Relaxed surfaces of CdS (F-43m)

Miller indices refer to the conventional cell with roughly a = 5.9 Å. A slab's termination, or an adsorbate's site, needn't be the most stable one. Unless it was free, the lattice is the bulk crystal's, which may come from another functional.

A (110) slab (8 Cd and 8 S atoms), relaxed in r2SCAN:
16
Lattice="4.1558 0 0 0 5.8771 0 0 0 28.9252" pbc="T T F"
S 2.078 1.503 7.039
Cd 0 0.333 7.654
Cd 2.078 2.87 9.153
S 0 4.34 9.31
S 2.078 1.421 11.297
Cd 0 5.821 11.4
Cd 2.078 2.871 13.381
S 0 4.345 13.455
S 2.078 1.407 15.47
Cd 0 5.81 15.545
Cd 2.078 2.883 17.525
S 0 4.36 17.628
S 2.078 1.402 19.615
Cd 0 5.809 19.772
Cd 2.078 3.272 21.271
S 0 4.441 21.886

A (100) slab (10 Cd and 10 S atoms), relaxed in r2SCAN:
20
Lattice="5.8771 0 0 0 5.8771 0 0 0 29.0729" pbc="T T F"
Cd 0 0 8.366
S 1.642 1.64 8.608
S 4.235 4.238 8.608
Cd 2.939 0 10.116
Cd 0 2.939 10.11
S 4.428 1.452 11.597
S 1.449 4.425 11.597
Cd 2.939 2.939 13.034
Cd 0 0 13.099
S 1.492 1.469 14.536
S 4.385 4.408 14.536
Cd 2.939 0 16.039
Cd 0 2.939 15.974
S 4.428 1.486 17.476
S 1.449 4.391 17.476
Cd 0 0 18.963
Cd 2.939 2.939 18.957
S 1.642 1.299 20.465
S 4.235 4.578 20.465
Cd 0 2.939 20.707

A (211) slab (13 Cd and 13 S atoms), relaxed in r2SCAN with the first 10 atoms held:
26
Lattice="4.1558 0 0 0 10.1795 0 0 0 28.776" pbc="T T F"
Cd 2.078 0 11.989
S 2.078 7.635 11.989
S 0 4.241 13.188
Cd 0 6.786 13.188
S 2.078 0.848 14.388
Cd 2.078 3.393 14.388
Cd 0 0 15.588
S 0 7.635 15.588
S 2.078 4.241 16.787
Cd 2.078 6.786 16.787
S 2.077 0.532 6.92
Cd 4.155 9.75 8.099
Cd 2.078 2.445 8.224
S 4.155 7.297 8.225
Cd 2.077 6.936 9.51
S 2.079 4.232 9.754
S 0 0.74 10.623
Cd 0.001 3.261 10.908
S 4.048 0.802 18.01
Cd 4.155 3.361 18.017
S 1.739 7.589 19.214
Cd 1.968 10.165 19.304
Cd 3.662 6.271 19.912
S 0.66 4.203 20.348
Cd 3.955 2.098 21.341
S 1.932 0.781 21.684
